Relaxed crystal structures

Tl4CuInTe4 (I222), relaxed in r2SCAN+rVV10:
{"group": "I222", "cell": {"a": 7.148, "b": 13.817, "c": 6.792}, "sites": [["Cu", "2a", 0, 0, 0], ["In", "2c", 0, 0, 0.5], ["Te", "8k", 0.2058, 0.1142, 0.2367], ["Tl", "8k", 0.1751, 0.3603, 0.2539]]}

K4CuInTe4 (I222), relaxed in r2SCAN+rVV10:
{"group": "I222", "cell": {"a": 7.291, "b": 14.065, "c": 6.973}, "sites": [["Cu", "2a", 0, 0, 0], ["In", "2c", 0, 0, 0.5], ["Te", "8k", 0.2002, 0.1101, 0.2416], ["K", "8k", 0.1834, 0.3595, 0.2561]]}

Tl2Cu2SnSe4 (P42/mcm), relaxed in r2SCAN+rVV10:
{"group": "P4_2/mcm", "cell": {"a": 5.678, "c": 13.784}, "sites": [["Tl", "4j", 0.234, 0.234, 0.5], ["Cu", "4e", 0, 0.5, 0.25], ["Sn", "2b", 0, 0, 0.25], ["Se", "8o", 0.2582, 0.2582, 0.1407]]}

Tl2Cu2HfTe4 (Ibam), relaxed in r2SCAN+rVV10:
{"group": "Ibam", "cell": {"a": 5.755, "b": 12.332, "c": 14.857}, "sites": [["Tl", "8j", 0.7715, 0.1266, 0], ["Cu", "8g", 0, 0.2424, 0.25], ["Hf", "4a", 0, 0, 0.25], ["Te", "16k", 0.2578, 0.1287, 0.1395]]}
